Relaxed surfaces of ScCuGe (P-62m)

Miller indices refer to the conventional cell with roughly a = 6.5 Å, c = 4.0 Å. A slab's termination, or an adsorbate's site, needn't be the most stable one. Unless it was free, the lattice is the bulk crystal's, which may come from another functional.

A (11-21) slab (15 Cu, 15 Ge and 15 Sc atoms), relaxed in r2SCAN with the first 15 atoms held:
45
Lattice="7.6109 0 0 -0.7117 7.5775 0 0 0 26.2423" pbc="T T F"
Sc 4.281 1.125 11.074
Sc 0.72 4.367 11.074
Ge 6.899 2.005 11.255
Ge 1.351 7.056 11.255
Cu 3.452 3.791 12.475
Ge 5.156 5.663 12.511
Sc 1.506 1.655 12.874
Cu 6.226 0.508 13.158
Cu -0.077 6.246 13.158
Sc 6.343 3.39 13.586
Sc 2.782 6.632 13.586
Ge 4.125 1.744 13.768
Ge 1.351 4.27 13.768
Ge 0.32 0.351 15.024
Cu 5.514 6.056 14.987
Ge 1.064 1.168 7.533
Cu 6.37 6.997 7.75
Sc 4.339 4.766 7.997
Cu 3.309 1.68 8.325
Cu 1.363 3.452 8.325
Sc 6.338 2.121 8.547
Sc 1.519 6.509 8.547
Ge 6.947 4.775 8.561
Ge 4.105 7.363 8.561
Ge 3.142 3.451 10.001
Cu 1.387 1.523 10.061
Sc 6.338 6.961 10.372
Cu 5.525 4.024 10.632
Cu 3.49 5.877 10.632
Sc 3.545 3.894 15.409
Cu 2.688 0.929 15.664
Cu 0.674 2.763 15.664
Sc 5.582 1.274 16.096
Sc 0.746 5.677 16.096
Ge 6.172 4.005 16.278
Ge 3.41 6.52 16.278
Cu 0.591 0.649 17.635
Ge 2.333 2.563 17.566
Cu 4.661 3.052 17.989
Cu 2.603 4.926 17.989
Sc 5.635 6.189 17.958
Sc 3.417 0.287 18.567
Sc -0.034 3.429 18.567
Ge 6.002 1.172 18.881
Ge 0.605 6.085 18.881

A (20-21) slab (30 Cu, 30 Ge and 30 Sc atoms), relaxed in r2SCAN:
90
Lattice="6.4983 0 0 0 19.4382 0 0 0 26.3707" pbc="T T F"
Cu 1.454 19.411 7.952
Ge 3.23 4.427 8.103
Ge 6.494 14.117 8.094
Sc 1.406 16.406 8.407
Ge 6.448 1.687 8.525
Sc 4.702 6.672 8.464
Sc 3.717 1.735 8.553
Sc 0.495 11.424 8.555
Ge 3.23 11.368 8.576
Cu 5.701 18.795 8.747
Cu 5.53 3.948 8.803
Ge 0.042 8.627 8.822
Cu 2.42 9.14 8.823
Cu 2.282 13.639 8.815
Ge 3.356 18.299 8.754
Sc 1.473 6.292 8.971
Sc 4.714 15.935 8.952
Cu 1.56 3.279 9.674
Cu 4.812 12.949 9.661
Ge 3.275 7.578 10.535
Sc 4.658 9.987 10.461
Ge 0.004 17.278 10.524
Sc 1.406 0.268 10.561
Ge 0.02 4.909 10.833
Cu 5.737 2.429 10.895
Sc 3.715 4.849 10.89
Cu 5.756 7.324 10.948
Cu 2.468 12.151 10.91
Sc 0.466 14.556 10.88
Ge 3.277 14.603 10.85
Cu 2.496 17.025 10.909
Sc 1.367 9.493 11.247
Sc 4.624 19.217 11.222
Ge 3.257 2.164 11.259
Ge 6.497 11.878 11.266
Cu 4.838 16.177 12.04
Cu 1.593 6.468 12.051
Ge 0.002 1.06 12.813
Sc 1.363 3.473 12.813
Ge 3.265 10.774 12.808
Sc 4.623 13.187 12.829
Cu 2.467 0.77 13.219
Cu 5.717 5.661 13.151
Ge 0.017 8.069 13.211
Sc 3.743 8.078 13.189
Cu 5.714 10.472 13.206
Cu 2.465 15.398 13.165
Sc 0.494 17.792 13.182
Ge 3.266 17.801 13.159
Sc 1.373 12.683 13.542
Sc 4.612 2.958 13.558
Ge 3.252 5.372 13.558
Ge 0.016 15.096 13.563
Cu 1.588 9.693 14.331
Cu 4.842 19.402 14.32
Ge 0.008 4.268 15.111
Sc 1.375 6.653 15.149
Ge 3.248 13.992 15.105
Sc 4.616 16.377 15.124
Cu 2.507 18.546 15.423
Ge 3.27 1.523 15.537
Sc 0.465 1.582 15.481
Cu 2.488 4.003 15.476
Cu 5.745 8.845 15.462
Ge 0.027 11.267 15.52
Sc 3.715 11.314 15.49
Cu 5.718 13.719 15.461
Sc 4.655 6.164 15.81
Ge 3.253 8.592 15.847
Ge 0.026 18.292 15.836
Sc 1.408 15.883 15.909
Cu 4.809 3.153 16.696
Cu 1.563 12.921 16.71
Sc 4.722 0.139 17.399
Sc 1.464 9.935 17.419
Cu 5.669 16.73 17.547
Ge 3.292 17.243 17.549
Cu 2.281 2.484 17.567
Cu 2.452 7.075 17.624
Ge 0.107 7.571 17.617
Cu 5.531 12.232 17.556
Sc 0.468 4.697 17.817
Ge 3.199 4.745 17.846
Sc 3.744 14.446 17.816
Ge 6.479 14.502 17.794
Sc 1.453 19.198 17.907
Sc 4.655 9.464 17.963
Ge 6.48 2.005 18.268
Ge 3.245 11.753 18.277
Cu 4.703 6.459 18.419

A (10-11) slab (12 Cu, 12 Ge and 12 Sc atoms), relaxed in r2SCAN with the first 14 atoms held:
36
Lattice="6.4983 0 0 3.2492 6.8825 0 0 0 27.6249" pbc="T T F"
Cu 5.71 1.164 11.476
Ge 3.249 0.747 11.77
Sc 3.718 3.421 12.31
Ge 6.498 3.421 12.31
Ge 3.249 6.095 12.849
Cu 5.71 5.678 13.143
Sc 1.39 1.452 13.696
Cu 8.076 4.562 13.929
Sc 4.639 0.788 14.163
Cu 5.71 3.445 14.716
Ge 3.249 3.028 15.009
Sc 3.718 5.702 15.549
Ge 6.498 5.702 15.549
Ge 6.498 1.494 16.089
Cu 1.569 0.103 7.871
Sc 7.799 3.21 7.886
Ge 6.502 5.426 8.373
Cu 8.909 5.911 8.546
Sc 3.732 1.197 9.105
Ge 6.434 1.243 9.053
Ge 3.298 3.836 9.506
Cu 5.707 3.489 9.869
Sc 4.649 6.08 10.467
Cu 1.572 2.31 10.704
Sc 7.86 5.372 10.934
Cu 2.469 1.066 16.397
Sc 7.853 3.758 16.908
Cu 8.083 6.826 17.173
Sc 4.632 3.003 17.443
Cu 5.694 5.65 17.962
Ge 3.298 5.286 18.348
Sc 0.524 1.04 18.727
Ge 3.291 1.045 18.85
Cu 2.356 3.197 19.26
Ge 6.426 3.609 19.406
Sc 7.699 5.788 19.893

A (11-20) slab (12 Cu, 12 Ge and 12 Sc atoms), relaxed in r2SCAN with the first 13 atoms held:
36
Lattice="3.962 0 0 0 11.2555 0 0 0 27.0134" pbc="T T F"
Ge 1.981 0 11.488
Ge 0 3.752 11.488
Ge 0 7.504 11.488
Sc 1.981 5.628 11.957
Sc 1.981 2.408 12.878
Sc 1.981 8.848 12.878
Cu 0 0 13.065
Cu 0 4.262 13.948
Cu 0 6.994 13.948
Ge 0 1.876 14.737
Ge 1.981 5.628 14.737
Ge 0 9.38 14.737
Sc 1.981 0 15.206
Cu 0 4.256 7.821
Cu 0 7 7.821
Ge 1.981 5.628 8.123
Ge 0 1.848 8.211
Ge 0 9.408 8.211
Sc 1.981 0 8.649
Sc 1.981 3.198 9.536
Sc 1.981 8.057 9.536
Cu 0 5.628 9.924
Cu 0 1.364 10.703
Cu 0 9.891 10.703
Sc 1.981 3.214 16.179
Sc 1.981 8.042 16.179
Cu 0 5.628 16.386
Cu 0 1.393 17.164
Cu 0 9.862 17.164
Ge 1.981 0 17.819
Ge 0 3.66 18.253
Ge 0 7.595 18.253
Sc 1.981 5.628 18.363
Cu 0 0 19.371
Sc 1.981 2.051 19.441
Sc 1.981 9.204 19.441

A (21-31) slab (18 Cu, 18 Ge and 18 Sc atoms), relaxed in r2SCAN with the first 22 atoms held:
54
Lattice="7.6109 0 0 1.3507 10.1584 0 0 0 25.874" pbc="T T F"
Sc 4.281 2.288 10.928
Ge 6.899 3.185 10.886
Ge 5.156 7.041 11.198
Cu 5.514 9.547 11.225
Ge 2.062 0.738 11.51
Cu 3.452 5.218 11.626
Cu 7.534 7.765 11.68
Sc 2.782 8.246 12
Sc 1.506 3.246 12.541
Sc 6.343 5.104 12.802
Ge 1.351 6.001 12.76
Cu 6.226 2.205 13.1
Ge 7.219 9.857 13.072
Ge 4.125 3.554 13.385
Cu 5.514 8.034 13.5
Cu 0.635 0.423 13.554
Sc 3.494 0.903 13.874
Sc 3.569 6.062 14.415
Ge 3.413 8.818 14.634
Sc 8.406 7.921 14.676
Ge 7.93 2.515 14.946
Cu 0.677 5.021 14.974
Ge 0.953 1.439 7.493
Ge 6.908 5.323 7.729
Cu 1.189 3.796 7.831
Cu 8.387 9.949 8.133
Sc 6.163 2.737 8.208
Cu 3.188 2.03 8.252
Sc 6.423 7.714 8.806
Ge 4.797 0.316 8.855
Sc 3.539 9.679 9.036
Ge 3.235 4.267 9.14
Ge 1.385 8.059 9.546
Cu 3.398 6.698 9.579
Cu 5.523 5.016 9.813
Cu 1.341 2.368 9.883
Sc 0.803 5.416 10.045
Sc 7.03 0.436 10.671
Ge 6.2 6.364 15.264
Cu 6.212 0.629 15.399
Cu 2.687 3.237 15.426
Sc 5.55 3.664 15.712
Sc 5.665 8.851 16.268
Sc 1.443 0.57 16.536
Ge 4.07 1.418 16.586
Cu 2.669 7.765 16.726
Ge 2.339 5.377 16.833
Cu 4.696 5.905 17.165
Cu 0.659 3.467 17.294
Ge 8.268 9.113 17.338
Sc 7.577 6.386 17.617
Sc 6.441 1.631 17.987
Sc 3.451 3.417 18.255
Ge 6.043 4.26 18.473
